Relaxed crystal structures

Sr3PbNiO6 (R-3c), relaxed in r2SCAN+U:
{"group": "R-3c", "cell": {"a": 9.711, "c": 11.369}, "sites": [["Sr", "18e", 0.3724, 0, 0.25], ["Pb", "6a", 0, 0, 0.25], ["Ni", "6b", 0, 0, 0], ["O", "36f", 0.0202, 0.1766, 0.3836]]}

Sr3NiPtO6 (R-3c), relaxed in r2SCAN+U:
{"group": "R-3c", "cell": {"a": 9.59, "c": 11.201}, "sites": [["Sr", "18e", 0.3648, 0, 0.25], ["Ni", "6a", 0, 0, 0.25], ["Pt", "6b", 0, 0, 0], ["O", "36f", 0.1744, 0.0258, 0.1148]]}

Sr3NiScO6 (C2/c), relaxed in r2SCAN+U:
{"group": "C2/c", "cell": {"a": 8.933, "b": 9.643, "c": 6.787, "beta": 93.98}, "sites": [["Sr", "4e", 0, 0.119, 0.25], ["Sr", "8f", 0.1867, 0.4333, 0.3796], ["Ni", "4c", 0.25, 0.25, 0], ["Sc", "4e", 0, 0.7458, 0.25], ["O", "8f", 0.0664, 0.3449, 0.0384], ["O", "8f", 0.1221, 0.0944, 0.9077], ["O", "8f", 0.2169, 0.3211, 0.7037]]}

Sr3Ni2O6 (R-3c), relaxed in r2SCAN+U:
{"group": "R-3c", "cell": {"a": 9.486, "c": 10.777}, "sites": [["Sr", "18e", 0.3663, 0, 0.25], ["Ni", "6a", 0, 0, 0.25], ["Ni", "6b", 0, 0, 0], ["O", "36f", 0.1691, 0.0251, 0.1083]]}

Sr3Ni2O6 (R-3c), relaxed in HSE06:
{"group": "R-3c", "cell": {"a": 9.469, "c": 10.75}, "sites": [["Sr", "18e", 0.3656, 0, 0.25], ["Ni", "6a", 0, 0, 0.25], ["Ni", "6b", 0, 0, 0], ["O", "36f", 0.1678, 0.0244, 0.1077]]}

SrNi3O6 (R-3c), relaxed in r2SCAN+U:
{"group": "R-3c", "cell": {"a": 4.925, "c": 35.637}, "sites": [["Sr", "6a", 0, 0, 0.25], ["Ni", "6b", 0, 0, 0], ["Ni", "12c", 0, 0, 0.3345], ["O", "36f", 0.3591, 0.0052, 0.0282]]}

SrNi3O6 (C2/m), relaxed in r2SCAN+U:
{"group": "C2/m", "cell": {"a": 4.941, "b": 8.498, "c": 6.114, "beta": 108.1}, "sites": [["Sr", "2c", 0, 0, 0.5], ["Ni", "2b", 0, 0.5, 0], ["Ni", "4g", 0, 0.1676, 0], ["O", "4i", 0.209, 0, 0.172], ["O", "8j", 0.2459, 0.3222, 0.173]]}

Sr2Ni3O6 (R-3c), relaxed in r2SCAN+U:
{"group": "R-3c", "cell": {"a": 5.261, "c": 33.825}, "sites": [["Sr", "12c", 0, 0, 0.0876], ["Ni", "6b", 0, 0, 0], ["Ni", "12c", 0, 0, 0.3276], ["O", "36f", 0.2992, -0.0081, 0.031]]}

Sr3NiRhO6 (R-3c), relaxed in r2SCAN+U:
{"group": "R-3c", "cell": {"a": 9.588, "c": 11.045}, "sites": [["Sr", "18e", 0.366, 0, 0.25], ["Ni", "6a", 0, 0, 0.25], ["Rh", "6b", 0, 0, 0], ["O", "36f", 0.1739, 0.0258, 0.114]]}

Sr3Ni2O6 (C2/c), relaxed in r2SCAN+U:
{"group": "C2/c", "cell": {"a": 8.965, "b": 9.678, "c": 6.547, "beta": 93.4}, "sites": [["Sr", "4e", 0, 0.1004, 0.25], ["Sr", "8f", 0.184, 0.4249, 0.3727], ["Ni", "4c", 0.25, 0.25, 0], ["Ni", "4e", 0, 0.6887, 0.25], ["O", "8f", 0.4413, 0.1725, 0.9678], ["O", "8f", 0.3469, 0.4209, 0.07], ["O", "8f", 0.29, 0.1879, 0.2744]]}

Sr3Ni2O6 (C2/m), relaxed in r2SCAN+U:
{"group": "C2/m", "cell": {"a": 20.467, "b": 3.715, "c": 7.784, "beta": 101}, "sites": [["Sr", "4i", 0.5003, 0, 0.2324], ["Sr", "4i", 0.6854, 0, 0.3325], ["Sr", "4i", 0.683, 0, 0.8514], ["Ni", "4i", 0.098, 0, 0.0496], ["Ni", "4i", 0.0957, 0, 0.5478], ["O", "2a", 0, 0, 0], ["O", "2c", 0, 0, 0.5], ["O", "4i", 0.1949, 0, 0.0978], ["O", "4i", 0.1896, 0, 0.5951], ["O", "4i", 0.096, 0, 0.319], ["O", "4i", 0.0951, 0, 0.7766], ["O", "4i", 0.5948, 0, 0.0486]]}
